Relaxed structures from a DFT study of P on Ge's site at the 30° Shockley partial in Ge (Fd-3m)

They can include metastable forms and reference structures, such as a clean host or a free molecule. Learned potentials proposed many of the starting structures, and made any amorphous part.

The defect in the dipole's cell (Ge575P, charge +1), relaxed in r2SCAN:
576
Lattice="21.4749 -19.7064 0.976 20.3655 19.7064 -0.8394 0 0 16.0607" pbc="T T T"
Ge 12.515 9.421 -0.337
Ge 28.772 10.252 -0.28
Ge 17.225 6.145 -0.163
Ge 26.491 6.964 -0.189
Ge 26.472 9.414 -0.199
Ge 14.852 10.239 -0.218
Ge 14.878 12.712 -0.195
Ge 21.941 2.86 -0.054
Ge 17.279 3.687 -0.094
Ge 24.242 3.688 -0.08
Ge 24.187 6.141 -0.137
Ge 19.547 6.959 -0.134
Ge 19.526 9.417 -0.149
Ge 21.846 10.234 -0.145
Ge 21.853 12.692 -0.114
Ge 17.219 13.518 -0.126
Ge 24.168 13.513 -0.142
Ge 24.204 15.97 -0.075
Ge 17.278 15.979 -0.046
Ge 19.617 16.808 -0.023
Ge 19.747 -0.417 0.086
Ge 15.2 0.404 0.073
Ge 22.045 0.405 0.064
Ge 12.935 -0.43 0.153
Ge 12.97 -2.901 0.286
Ge 26.893 -2.863 0.269
Ge 29.331 -6.947 0.425
Ge 10.748 -6.302 0.46
Ge 31.665 -6.092 0.526
Ge 10.741 -3.895 0.459
Ge 31.68 -3.592 0.474
Ge 8.411 -7.023 0.585
Ge 6.141 -2.897 0.703
Ge 34.046 -2.834 0.886
Ge 6.2 -0.411 0.879
Ge 3.943 0.428 0.977
Ge 41.276 -0.424 1.103
Ge 38.986 0.419 1.164
Ge 4.232 2.886 1.203
Ge 6.602 3.687 1.282
Ge 34.255 -0.389 1.364
Ge 6.648 6.154 1.368
Ge 34.561 3.777 1.502
Ge 34.586 6.214 1.542
Ge 8.997 6.939 1.579
Ge 11.347 10.268 1.64
Ge 32.263 2.992 1.727
Ge 13.713 6.136 1.747
Ge 29.963 6.997 1.665
Ge 29.949 9.44 1.689
Ge 9.598 -0.654 1.795
Ge 11.435 2.809 1.753
Ge 13.755 3.67 1.832
Ge 27.667 6.157 1.803
Ge 16.04 6.961 1.827
Ge 16.028 9.426 1.805
Ge 25.314 10.227 1.819
Ge 25.314 12.677 1.845
Ge 18.459 2.862 1.938
Ge 25.416 2.866 1.926
Ge 20.771 3.681 1.943
Ge 27.707 3.704 1.865
Ge 20.713 6.137 1.883
Ge 23.026 6.956 1.873
Ge 23.003 9.41 1.859
Ge 18.358 10.238 1.854
Ge 18.374 12.7 1.886
Ge 20.7 13.518 1.903
Ge 30.096 -0.395 2.025
Ge 25.562 0.412 2.016
Ge 20.75 15.977 1.977
Ge 23.073 16.807 1.957
Ge 16.289 -0.42 2.134
Ge 23.259 -0.418 2.056
Ge 11.749 0.382 2.134
Ge 18.589 0.408 2.092
Ge 18.763 -16.816 2.194
Ge 21.087 -15.986 2.172
Ge 21.138 -13.527 2.247
Ge 21.07 -3.69 2.208
Ge 16.422 -2.876 2.225
Ge 23.383 -2.872 2.212
Ge 16.529 -12.684 2.307
Ge 23.465 -12.709 2.263
Ge 16.527 -10.234 2.332
Ge 23.481 -10.247 2.295
Ge 18.839 -9.418 2.292
Ge 25.81 -9.434 2.343
Ge 18.815 -6.963 2.279
Ge 25.798 -6.97 2.323
Ge 14.174 -6.166 2.346
Ge 21.128 -6.146 2.267
Ge 14.129 -3.711 2.291
Ge 28.085 -3.684 2.32
Ge 28.127 -6.149 2.404
Ge 9.581 -3.011 2.434
Ge 30.404 -2.823 2.399
Ge 32.241 0.639 2.373
Ge 30.493 -10.28 2.51
Ge 11.898 -9.461 2.455
Ge 11.883 -7.022 2.479
Ge 32.844 -6.951 2.571
Ge 7.256 -6.219 2.612
Ge 7.277 -3.78 2.656
Ge 35.193 -6.166 2.783
Ge 7.575 0.374 2.803
Ge 35.243 -3.7 2.873
Ge 37.609 -2.897 2.949
Ge 2.82 -0.426 2.975
Ge 0.533 0.417 3.035
Ge 37.891 -0.439 3.175
Ge 35.639 0.404 3.278
Ge 7.8 2.822 3.272
Ge 35.701 2.889 3.449
Ge 10.176 6.08 3.623
Ge 33.43 7.017 3.568
Ge 10.172 3.583 3.686
Ge 31.096 3.887 3.694
Ge 31.095 6.292 3.691
Ge 12.511 6.937 3.725
Ge 12.515 9.423 3.679
Ge 28.792 10.229 3.731
Ge 26.506 6.968 3.822
Ge 26.48 9.419 3.815
Ge 14.852 10.24 3.802
Ge 14.874 12.712 3.831
Ge 14.95 2.853 3.884
Ge 28.869 2.891 3.866
Ge 17.272 3.68 3.923
Ge 24.253 3.684 3.932
Ge 17.217 6.141 3.853
Ge 24.201 6.139 3.876
Ge 19.541 6.957 3.881
Ge 19.525 9.416 3.864
Ge 21.845 10.235 3.869
Ge 21.859 12.695 3.898
Ge 17.214 13.517 3.899
Ge 24.178 13.515 3.87
Ge 24.223 15.973 3.934
Ge 28.901 0.422 4
Ge 21.951 2.862 3.96
Ge 17.268 15.979 3.982
Ge 19.605 16.807 4.002
Ge 19.8 -0.414 4.088
Ge 26.64 -0.417 4.08
Ge 15.076 0.401 4.122
Ge 22.101 0.408 4.065
Ge 22.218 -16.818 4.171
Ge 17.637 -15.976 4.226
Ge 24.559 -15.989 4.195
Ge 17.596 -3.694 4.232
Ge 24.56 -3.698 4.245
Ge 19.899 -2.869 4.204
Ge 12.768 -0.456 4.232
Ge 17.673 -13.52 4.294
Ge 24.619 -13.527 4.274
Ge 19.989 -12.7 4.265
Ge 26.959 -12.717 4.341
Ge 19.994 -10.242 4.296
Ge 15.369 -9.419 4.35
Ge 22.314 -9.426 4.299
Ge 15.347 -6.97 4.341
Ge 22.293 -6.968 4.285
Ge 24.615 -6.156 4.313
Ge 17.653 -6.148 4.287
Ge 12.972 -2.904 4.308
Ge 26.874 -2.865 4.285
Ge 13.07 -10.26 4.432
Ge 26.985 -10.247 4.365
Ge 29.334 -6.952 4.438
Ge 29.325 -9.435 4.488
Ge 10.701 -6.174 4.484
Ge 31.672 -6.098 4.537
Ge 10.683 -3.711 4.491
Ge 31.687 -3.604 4.473
Ge 8.41 -7.027 4.599
Ge 6.183 -2.927 4.709
Ge 6.394 -0.46 4.824
Ge 34.075 -2.858 4.876
Ge 4.09 0.406 4.941
Ge 32.312 0.635 4.932
Ge 41.223 -0.427 5.174
Ge 38.938 0.417 5.247
Ge 4.253 2.875 5.206
Ge 34.446 -0.426 5.256
Ge 6.615 3.677 5.277
Ge 6.657 6.147 5.372
Ge 34.586 3.783 5.475
Ge 34.595 6.218 5.547
Ge 32.295 2.988 5.597
Ge 9.002 6.936 5.589
Ge 29.954 7.014 5.74
Ge 29.946 9.452 5.739
Ge 11.345 10.268 5.656
Ge 11.403 2.792 5.783
Ge 13.701 6.123 5.766
Ge 27.662 6.16 5.828
Ge 16.033 6.951 5.845
Ge 16.027 9.418 5.821
Ge 25.313 10.225 5.833
Ge 30.267 -0.371 5.923
Ge 18.464 2.864 5.95
Ge 13.737 3.651 5.852
Ge 27.703 3.707 5.867
Ge 20.716 6.138 5.894
Ge 23.028 6.955 5.882
Ge 23.002 9.409 5.871
Ge 18.358 10.231 5.87
Ge 18.38 12.692 5.899
Ge 25.308 12.674 5.865
Ge 20.706 13.515 5.915
Ge 25.413 2.867 5.951
Ge 20.774 3.682 5.954
Ge 20.76 15.975 5.987
Ge 23.085 16.807 5.964
Ge 16.328 -0.421 6.099
Ge 23.23 -0.419 6.112
Ge 18.619 0.41 6.073
Ge 25.521 0.412 6.086
Ge 18.755 -16.816 6.217
Ge 21.08 -15.984 6.195
Ge 21.066 -3.691 6.226
Ge 16.428 -2.877 6.231
Ge 23.377 -2.873 6.231
Ge 21.134 -13.525 6.266
Ge 16.535 -12.679 6.315
Ge 23.461 -12.703 6.282
Ge 16.529 -10.231 6.347
Ge 23.481 -10.241 6.311
Ge 18.84 -9.416 6.309
Ge 18.812 -6.963 6.299
Ge 25.805 -6.962 6.336
Ge 21.125 -6.147 6.286
Ge 14.136 -3.713 6.312
Ge 28.1 -3.667 6.327
Ge 11.574 0.356 6.256
Ge 11.898 -9.461 6.443
Ge 25.812 -9.428 6.36
Ge 11.888 -7.025 6.443
Ge 14.18 -6.167 6.354
Ge 28.137 -6.138 6.413
Ge 30.432 -2.806 6.394
Ge 30.494 -10.283 6.524
Ge 32.838 -6.951 6.59
Ge 7.25 -6.228 6.632
Ge 9.549 -3.001 6.582
Ge 7.255 -3.79 6.704
Ge 35.182 -6.161 6.809
Ge 35.226 -3.69 6.901
Ge 2.893 -0.425 6.937
Ge 7.388 0.411 6.926
Ge 37.585 -2.887 6.975
Ge 0.606 0.417 7.012
Ge 37.738 -0.419 7.243
Ge 9.527 -0.648 7.256
Ge 7.763 2.845 7.305
Ge 35.438 0.457 7.354
Ge 35.659 2.921 7.468
Ge 10.167 6.084 7.643
Ge 33.435 7.017 7.578
Ge 10.153 3.589 7.707
Ge 31.154 3.697 7.684
Ge 31.146 6.162 7.7
Ge 12.505 6.937 7.742
Ge 12.515 9.42 7.692
Ge 26.492 6.966 7.838
Ge 26.472 9.414 7.831
Ge 14.853 10.237 7.817
Ge 28.773 10.249 7.752
Ge 14.88 12.709 7.842
Ge 29.083 0.451 7.947
Ge 14.965 2.853 7.896
Ge 28.866 2.896 7.873
Ge 17.279 3.686 7.936
Ge 24.242 3.687 7.947
Ge 17.225 6.145 7.867
Ge 24.188 6.141 7.894
Ge 19.547 6.958 7.896
Ge 19.527 9.417 7.881
Ge 21.846 10.234 7.885
Ge 21.854 12.692 7.916
Ge 17.22 13.516 7.907
Ge 24.169 13.513 7.888
Ge 21.941 2.86 7.977
Ge 17.28 15.977 7.985
Ge 24.205 15.969 7.955
Ge 19.619 16.807 8.01
Ge 19.75 -0.417 8.118
Ge 26.774 -0.415 8.065
Ge 15.201 0.404 8.102
Ge 22.049 0.405 8.095
Ge 22.236 -16.818 8.179
Ge 17.619 -15.979 8.246
Ge 24.574 -15.99 8.199
Ge 17.587 -3.692 8.25
Ge 19.89 -2.871 8.222
Ge 12.935 -0.43 8.183
Ge 17.664 -13.521 8.31
Ge 24.626 -13.529 8.282
Ge 19.983 -12.702 8.283
Ge 19.995 -10.243 8.312
Ge 22.316 -9.425 8.316
Ge 22.298 -6.965 8.299
Ge 24.622 -6.151 8.327
Ge 17.642 -6.148 8.305
Ge 24.566 -3.69 8.257
Ge 12.97 -2.901 8.317
Ge 26.889 -2.867 8.295
Ge 26.967 -12.725 8.35
Ge 26.987 -10.252 8.378
Ge 13.053 -10.242 8.447
Ge 15.364 -9.426 8.366
Ge 15.335 -6.975 8.36
Ge 29.324 -9.437 8.501
Ge 29.327 -6.952 8.453
Ge 10.748 -6.302 8.49
Ge 10.741 -3.895 8.49
Ge 31.665 -3.599 8.489
Ge 8.412 -7.025 8.616
Ge 31.663 -6.096 8.555
Ge 6.142 -2.898 8.733
Ge 34.035 -2.842 8.908
Ge 6.201 -0.412 8.909
Ge 3.944 0.427 9.008
Ge 41.285 -0.427 9.147
Ge 38.998 0.418 9.208
Ge 4.232 2.885 9.234
Ge 6.602 3.686 9.313
Ge 34.273 -0.396 9.386
Ge 6.648 6.154 9.399
Ge 34.573 3.78 9.52
Ge 34.588 6.218 9.567
Ge 8.997 6.938 9.61
Ge 29.96 7.004 9.704
Ge 29.947 9.445 9.729
Ge 11.347 10.265 9.67
Ge 9.599 -0.654 9.823
Ge 11.435 2.809 9.783
Ge 32.268 3.019 9.752
Ge 13.713 6.136 9.777
Ge 27.664 6.163 9.834
Ge 16.03 9.423 9.837
Ge 25.314 10.228 9.849
Ge 13.755 3.67 9.862
Ge 27.7 3.711 9.88
Ge 20.713 6.137 9.913
Ge 16.041 6.959 9.858
Ge 23.025 6.956 9.902
Ge 23.003 9.41 9.889
Ge 18.359 10.236 9.885
Ge 18.376 12.698 9.917
Ge 25.314 12.677 9.876
Ge 20.702 13.517 9.934
Ge 18.458 2.862 9.968
Ge 25.412 2.867 9.956
Ge 20.77 3.681 9.972
Ge 20.753 15.975 10.009
Ge 23.075 16.806 9.988
Ge 23.258 -0.418 10.094
Ge 30.081 -0.409 10.059
Ge 18.588 0.408 10.122
Ge 25.561 0.413 10.05
Ge 18.769 -16.816 10.22
Ge 21.091 -15.985 10.202
Ge 21.069 -3.69 10.239
Ge 23.382 -2.872 10.243
Ge 16.288 -0.42 10.164
Ge 11.748 0.382 10.163
Ge 21.139 -13.527 10.277
Ge 16.531 -12.682 10.335
Ge 23.466 -12.709 10.294
Ge 23.48 -10.247 10.326
Ge 18.84 -9.417 10.322
Ge 18.815 -6.963 10.31
Ge 21.128 -6.146 10.298
Ge 14.129 -3.711 10.322
Ge 28.079 -3.687 10.346
Ge 16.422 -2.876 10.255
Ge 16.528 -10.233 10.362
Ge 25.81 -9.435 10.374
Ge 25.797 -6.971 10.352
Ge 14.174 -6.165 10.377
Ge 28.126 -6.152 10.433
Ge 30.401 -2.836 10.424
Ge 32.232 0.649 10.365
Ge 30.493 -10.281 10.54
Ge 11.897 -9.459 10.487
Ge 11.883 -7.02 10.511
Ge 9.582 -3.01 10.464
Ge 32.845 -6.955 10.598
Ge 7.256 -6.219 10.643
Ge 7.277 -3.78 10.686
Ge 35.189 -6.161 10.817
Ge 7.576 0.374 10.833
Ge 35.234 -3.689 10.902
Ge 37.606 -2.899 10.979
Ge 2.827 -0.427 11.009
Ge 0.542 0.417 11.071
Ge 37.884 -0.442 11.216
Ge 35.627 0.416 11.304
Ge 7.801 2.822 11.302
Ge 35.714 2.896 11.466
Ge 33.433 7.015 11.595
Ge 10.172 3.582 11.716
Ge 31.086 3.879 11.713
Ge 10.176 6.079 11.654
Ge 31.099 6.292 11.73
Ge 12.516 9.421 11.709
Ge 12.511 6.936 11.756
Ge 26.478 9.421 11.846
Ge 14.852 10.24 11.832
Ge 28.789 10.235 11.765
Ge 14.95 2.853 11.914
Ge 28.852 2.909 11.889
Ge 17.218 6.14 11.884
Ge 24.198 6.141 11.907
Ge 19.54 6.956 11.912
Ge 26.503 6.97 11.852
Ge 19.525 9.415 11.895
Ge 21.845 10.235 11.899
Ge 14.874 12.713 11.86
Ge 21.86 12.694 11.929
Ge 17.214 13.517 11.929
Ge 24.179 13.514 11.901
Ge 28.9 0.445 12.01
Ge 21.948 2.862 11.99
Ge 17.272 3.679 11.954
Ge 24.25 3.686 11.962
Ge 17.267 15.978 12.012
Ge 24.225 15.973 11.965
Ge 19.605 16.806 12.032
Ge 19.796 -0.414 12.119
Ge 26.641 -0.418 12.119
Ge 22.095 0.408 12.096
Ge 22.22 -16.818 12.202
Ge 24.56 -15.988 12.226
Ge 19.897 -2.87 12.235
Ge 15.075 0.401 12.152
Ge 17.651 -15.974 12.253
Ge 17.675 -13.519 12.323
Ge 24.62 -13.526 12.305
Ge 19.991 -12.699 12.296
Ge 19.995 -10.241 12.327
Ge 22.316 -9.425 12.33
Ge 22.294 -6.967 12.316
Ge 24.617 -6.154 12.344
Ge 17.652 -6.149 12.318
Ge 17.595 -3.695 12.263
Ge 24.559 -3.696 12.276
Ge 12.972 -2.903 12.339
Ge 26.876 -2.864 12.314
Ge 12.767 -0.456 12.262
Ge 26.96 -12.716 12.372
Ge 26.985 -10.246 12.396
Ge 15.369 -9.421 12.38
Ge 15.346 -6.971 12.372
Ge 13.069 -10.26 12.463
Ge 29.325 -9.436 12.519
Ge 29.332 -6.953 12.467
Ge 10.7 -6.172 12.515
Ge 10.683 -3.709 12.522
Ge 31.678 -3.621 12.493
Ge 8.408 -7.023 12.632
Ge 31.673 -6.112 12.566
Ge 6.184 -2.927 12.739
Ge 34.045 -2.846 12.902
Ge 6.398 -0.46 12.855
P 32.298 0.656 12.904
Ge 4.096 0.406 12.972
Ge 41.223 -0.428 13.204
Ge 4.255 2.876 13.237
Ge 34.384 -0.385 13.275
Ge 38.937 0.419 13.279
Ge 6.616 3.677 13.308
Ge 6.657 6.148 13.403
Ge 34.601 3.755 13.5
Ge 32.297 2.957 13.601
Ge 34.581 6.202 13.577
Ge 9.003 6.937 13.62
Ge 11.346 10.267 13.687
Ge 11.404 2.792 13.814
Ge 13.701 6.123 13.797
Ge 29.952 7.015 13.772
Ge 29.945 9.454 13.769
Ge 30.278 -0.347 13.917
Ge 13.737 3.651 13.883
Ge 27.697 3.71 13.903
Ge 20.715 6.138 13.925
Ge 27.658 6.162 13.858
Ge 16.033 6.95 13.875
Ge 23.027 6.955 13.913
Ge 16.027 9.417 13.85
Ge 23.001 9.409 13.903
Ge 18.358 10.231 13.9
Ge 25.312 10.225 13.865
Ge 18.38 12.692 13.929
Ge 25.308 12.674 13.897
Ge 20.707 13.515 13.945
Ge 18.463 2.863 13.98
Ge 25.408 2.869 13.98
Ge 20.773 3.682 13.985
Ge 20.76 15.974 14.016
Ge 23.086 16.807 13.994
Ge 16.326 -0.421 14.129
Ge 23.224 -0.421 14.14
Ge 18.616 0.409 14.104
Ge 25.514 0.414 14.117
Ge 18.757 -16.814 14.249
Ge 21.083 -15.982 14.226
Ge 21.136 -13.522 14.297
Ge 16.527 -12.694 14.345
Ge 23.464 -12.699 14.313
Ge 23.485 -10.236 14.342
Ge 18.835 -9.423 14.339
Ge 18.809 -6.967 14.329
Ge 21.123 -6.15 14.317
Ge 14.135 -3.713 14.343
Ge 21.063 -3.693 14.257
Ge 16.427 -2.877 14.262
Ge 23.375 -2.874 14.262
Ge 11.574 0.356 14.287
Ge 16.522 -10.241 14.377
Ge 25.819 -9.42 14.391
Ge 25.814 -6.949 14.367
Ge 14.179 -6.167 14.385
Ge 28.152 -6.121 14.444
Ge 28.112 -3.639 14.358
Ge 30.471 -2.794 14.425
Ge 11.897 -9.462 14.474
Ge 11.887 -7.025 14.473
Ge 30.494 -10.283 14.555
Ge 32.839 -6.952 14.622
Ge 9.549 -3 14.613
Ge 7.248 -6.225 14.664
Ge 7.254 -3.788 14.735
Ge 35.179 -6.151 14.832
Ge 35.218 -3.675 14.929
Ge 37.581 -2.886 15.001
Ge 2.896 -0.425 14.966
Ge 0.609 0.417 15.039
Ge 7.39 0.412 14.958
Ge 9.528 -0.647 15.288
Ge 37.709 -0.415 15.253
Ge 7.764 2.845 15.336
Ge 35.398 0.468 15.397
Ge 35.658 2.925 15.515
Ge 33.435 7.01 15.611
Ge 10.154 3.589 15.738
Ge 31.157 3.666 15.725
Ge 10.167 6.084 15.674
Ge 31.15 6.144 15.714
Ge 12.506 6.937 15.772
Ge 14.965 2.853 15.926
Ge 28.86 2.897 15.906
Ge 29.093 0.457 15.987
Ge 26.776 -0.415 16.082
Ge 22.236 -16.817 16.21
Ge 24.574 -15.989 16.23
Ge 17.62 -15.979 16.277
Ge 17.662 -13.521 16.343
Ge 24.627 -13.527 16.313
Ge 19.982 -12.702 16.313
Ge 19.995 -10.243 16.342
Ge 22.316 -9.424 16.346
Ge 22.3 -6.965 16.329
Ge 17.64 -6.15 16.335
Ge 17.586 -3.694 16.28
Ge 24.568 -3.689 16.287
Ge 19.889 -2.872 16.252
Ge 26.968 -12.723 16.381
Ge 26.989 -10.25 16.409
Ge 15.362 -9.429 16.396
Ge 15.334 -6.978 16.39
Ge 24.624 -6.148 16.358
Ge 13.052 -10.247 16.476
Ge 29.326 -9.433 16.531
